Relaxed surfaces of USeV2O10 (P-1)

Miller indices refer to the conventional cell with roughly a = 6.8 Å, b = 7.2 Å, c = 9.4 Å, alpha = 101.0°, beta = 78.0°, gamma = 90.0°. A slab's termination, or an adsorbate's site, needn't be the most stable one. Unless it was free, the lattice is the bulk crystal's, which may come from another functional.

A (10-1) slab (60 O, 6 Se, 6 U and 12 V atoms), relaxed in r2SCAN+rVV10:
84
Lattice="7.2073 0 0 -1.7938 12.4205 0 0 0 28.9944" pbc="T T F"
O 1.733 5.07 7.646
O 5.432 5.121 7.602
O 1.762 1.158 8.035
O 3.666 11.439 8.379
Se 5.435 2.103 8.947
V 1.795 5.092 9.214
V 5.372 5.276 9.157
O 3.61 5.577 9.569
O 4.188 1.26 9.713
O 1.829 3.468 9.732
O -0.032 5.516 9.688
U 1.812 1.216 9.795
O 6.644 1.302 9.816
O 5.367 3.574 9.843
O 5.42 7.11 9.794
O 1.779 7.06 9.876
O 0 9.092 9.917
O 3.584 9.12 10.043
O -1.212 11.382 10.113
O 1.261 11.359 10.071
U 3.627 11.415 10.139
V 3.585 7.458 10.35
V 0.029 7.32 10.355
Se 0.034 10.521 10.898
O 1.852 1.177 11.563
O -0.023 7.236 11.929
O 3.641 7.232 11.925
O 3.588 11.57 11.905
O 1.793 9.266 12.345
O 5.358 9.359 12.313
O 1.769 4.996 12.516
O 5.38 2.959 12.95
Se 5.382 6.024 13.459
V 1.802 9.095 13.928
V 5.34 9.263 13.889
O -0.593 5.227 14.322
U 1.776 5.156 14.278
O 4.146 5.233 14.315
O 1.784 7.444 14.266
O 5.398 7.514 14.35
O -0.037 9.504 14.386
O 3.598 9.514 14.39
O 1.764 0.623 14.644
O 1.77 11.044 14.604
O 5.405 11.054 14.608
O 5.378 0.693 14.728
O 0.547 2.91 14.673
O 3.015 2.904 14.68
U 5.385 2.981 14.716
V 0.028 11.295 15.106
V 3.566 11.463 15.066
Se 1.78 2.113 15.535
O 1.782 5.178 16.044
O 5.392 3.141 16.478
O 3.575 11.291 16.649
O 0.01 11.198 16.682
O -0.022 0.901 17.065
O 3.521 0.905 17.069
O 1.78 8.987 17.09
O 5.31 6.96 17.432
Se 5.334 10.036 18.096
V 3.577 0.679 18.645
V -0.074 0.817 18.639
U 1.741 9.142 18.855
O -0.628 9.176 18.881
O 4.107 9.199 18.923
O 1.784 11.437 18.951
O 5.383 1.078 19.119
O 5.368 11.465 19.077
O 1.742 1.027 19.201
O 1.795 4.563 19.151
O 0.518 6.836 19.178
U 5.35 6.921 19.199
O -0.014 2.621 19.307
O 5.332 4.67 19.263
O 2.973 6.877 19.281
O 3.552 2.56 19.425
V 1.79 2.861 19.837
V 5.366 3.046 19.781
Se 1.726 6.034 20.047
O 1.702 9.118 20.615
O 5.4 6.98 20.96
O 5.429 3.068 21.348
O 1.729 3.016 21.393
